Relaxed structures from a DFT study of gaseous MoO(OH)2; name: dihydroxooxomolybdenum

They can include metastable forms and fragments. An ion may have rearranged or come apart. Learned potentials proposed many of the starting structures.

The neutral form of MoO(OH)2 (2 H, 1 Mo and 3 O atoms, triplet), relaxed in ωB97X-D3(BJ):
6
pbc="F F F"
Mo 0.048 -0.403 0.189
O -0.533 -1.952 0.343
O 1.22 0.194 -1.188
H 1.357 -0.131 -2.079
O -0.591 1.022 1.283
H -1.501 1.271 1.452

The cation of MoO(OH)2 (2 H, 1 Mo and 3 O atoms, charge +1, doublet), relaxed in ωB97X-D3(BJ):
6
pbc="F F F"
Mo 0.519 -0.249 0.113
O 0.678 -1.516 -0.899
O -0.735 -0.494 1.378
H -1.548 -0.941 1.652
O 0.599 1.346 -0.714
H 0.487 1.853 -1.53

The anion of MoO(OH)2 (2 H, 1 Mo and 3 O atoms, charge -1, doublet), relaxed in ωB97X-D3(BJ):
6
pbc="F F F"
Mo 0.127 -0.448 0.223
O -0.146 -2.103 0.425
O 1.386 0.214 -1.128
H 0.944 0.339 -1.975
O -0.725 0.869 1.4
H -1.586 1.128 1.055
